Relaxed surfaces of Ru5Ir (P-62m)

Miller indices refer to the conventional cell with roughly a = 4.7 Å, c = 4.3 Å. A slab's termination, or an adsorbate's site, needn't be the most stable one. Unless it was free, the lattice is the bulk crystal's, which may come from another functional.

A (0001) slab with H added as an adsorbate (HIr6Ru30), relaxed in RPBE with the first 18 atoms held:
37
Lattice="0 8.2204 0 -7.1191 4.1102 0 0 0 20.9107" pbc="T T F"
Ir 0 0 6.012
Ru -2.373 1.37 6.035
Ru -4.746 2.74 6.035
Ru 0 2.74 6.035
Ir -2.373 4.11 6.012
Ru -4.746 5.48 6.035
Ru 0 5.48 6.035
Ru -2.373 6.85 6.035
Ir -4.746 8.22 6.012
Ru -0.795 1.377 8.124
Ru -3.168 2.734 8.124
Ru -5.529 4.11 8.124
Ru -0.783 4.11 8.124
Ru -3.168 5.487 8.124
Ru -5.541 6.844 8.124
Ru -0.795 6.844 8.124
Ru -3.156 8.22 8.124
Ru -5.541 9.597 8.124
Ir -7.118 4.11 10.282
Ir -2.374 4.107 10.278
Ru -4.747 5.481 10.287
Ru -7.117 6.85 10.287
Ru -2.373 6.852 10.282
Ir -4.742 8.225 10.28
Ru -7.116 9.59 10.282
Ru -2.377 9.59 10.283
Ru -4.743 10.955 10.282
Ru -0.806 1.375 12.395
Ru -3.161 2.744 12.375
Ru -5.523 4.1 12.395
Ru -0.791 4.122 12.373
Ru -3.155 5.484 12.374
Ru -0.798 6.836 12.374
Ru -5.534 6.856 12.395
Ru -3.154 8.213 12.375
Ru -5.547 9.595 12.375
H -6.32 5.494 13.448

A (0001) slab with H added as an adsorbate (HIr6Ru30), relaxed in RPBE with the first 18 atoms held:
37
Lattice="0 8.2204 0 -7.1191 4.1102 0 0 0 20.9107" pbc="T T F"
Ir 0 0 6.012
Ru -2.373 1.37 6.035
Ru -4.746 2.74 6.035
Ru 0 2.74 6.035
Ir -2.373 4.11 6.012
Ru -4.746 5.48 6.035
Ru 0 5.48 6.035
Ru -2.373 6.85 6.035
Ir -4.746 8.22 6.012
Ru -0.795 1.377 8.124
Ru -3.168 2.734 8.124
Ru -5.529 4.11 8.124
Ru -0.783 4.11 8.124
Ru -3.168 5.487 8.124
Ru -5.541 6.844 8.124
Ru -0.795 6.844 8.124
Ru -3.156 8.22 8.124
Ru -5.541 9.597 8.124
Ir -0.001 0 10.279
Ru -2.373 1.37 10.284
Ru -0.001 2.741 10.282
Ir -2.373 4.11 10.279
Ru -4.746 5.48 10.279
Ru 0 5.48 10.295
Ru -2.372 6.851 10.282
Ir -4.746 8.221 10.279
Ru -4.746 10.959 10.282
Ru -0.772 1.372 12.403
Ru -3.175 2.755 12.403
Ru -5.53 4.109 12.371
Ru -0.782 4.119 12.376
Ru -3.166 5.487 12.371
Ru -5.542 6.845 12.371
Ru -0.788 6.838 12.376
Ru -3.171 8.203 12.403
Ru -5.549 9.594 12.376
H -2.373 1.37 13.435

A (0001) slab with H added as an adsorbate (HIr6Ru30), relaxed in RPBE with the first 18 atoms held:
37
Lattice="0 8.2204 0 -7.1191 4.1102 0 0 0 20.9107" pbc="T T F"
Ir 0 0 6.012
Ru -2.373 1.37 6.035
Ru -4.746 2.74 6.035
Ru 0 2.74 6.035
Ir -2.373 4.11 6.012
Ru -4.746 5.48 6.035
Ru 0 5.48 6.035
Ru -2.373 6.85 6.035
Ir -4.746 8.22 6.012
Ru -0.795 1.377 8.124
Ru -3.168 2.734 8.124
Ru -5.529 4.11 8.124
Ru -0.783 4.11 8.124
Ru -3.168 5.487 8.124
Ru -5.541 6.844 8.124
Ru -0.795 6.844 8.124
Ru -3.156 8.22 8.124
Ru -5.541 9.597 8.124
Ir 0 0 10.281
Ru -2.373 1.369 10.282
Ru -4.747 2.74 10.282
Ru 0 2.74 10.282
Ir -2.373 4.11 10.277
Ru -4.747 5.48 10.282
Ru 0 5.481 10.282
Ru -2.373 6.851 10.282
Ir -4.746 8.22 10.29
Ru -0.804 1.392 12.403
Ru -3.166 2.736 12.371
Ru -5.512 4.11 12.403
Ru -0.786 4.11 12.371
Ru -3.166 5.484 12.371
Ru -0.804 6.828 12.403
Ru -5.535 6.854 12.376
Ru -3.169 8.22 12.376
Ru -5.535 9.587 12.376
H 0 0 13.425

A (0001) slab with H added as an adsorbate (HIr6Ru30), relaxed in RPBE with the first 18 atoms held:
37
Lattice="0 8.2204 0 -7.1191 4.1102 0 0 0 20.9107" pbc="T T F"
Ru -0.794 1.375 6.027
Ru -3.167 2.736 6.027
Ru -5.532 4.11 6.027
Ru -0.786 4.11 6.027
Ru -3.167 5.485 6.027
Ru -5.54 6.846 6.027
Ru -0.794 6.846 6.027
Ru -3.159 8.22 6.027
Ru -5.54 9.595 6.027
Ir 0 0 8.124
Ru -2.373 1.37 8.124
Ru -4.746 2.74 8.124
Ru 0 2.74 8.124
Ir -2.373 4.11 8.124
Ru -4.746 5.48 8.124
Ru 0 5.48 8.124
Ru -2.373 6.85 8.124
Ir -4.746 8.22 8.124
Ru -0.797 1.381 10.276
Ru -3.171 2.728 10.301
Ru -5.524 4.11 10.276
Ru -0.777 4.11 10.301
Ru -3.171 5.493 10.301
Ru -5.544 6.838 10.282
Ru -0.797 6.839 10.276
Ru -3.15 8.22 10.282
Ru -5.544 9.603 10.282
Ir 0 0 12.436
Ir -2.373 4.11 12.395
Ru -4.731 5.491 12.374
Ru -2.39 6.842 12.374
Ru -7.118 6.869 12.374
Ir -4.746 8.22 12.396
Ru -7.118 9.572 12.374
Ru -2.39 9.599 12.374
Ru -4.731 10.95 12.374
H 0 0 14.052
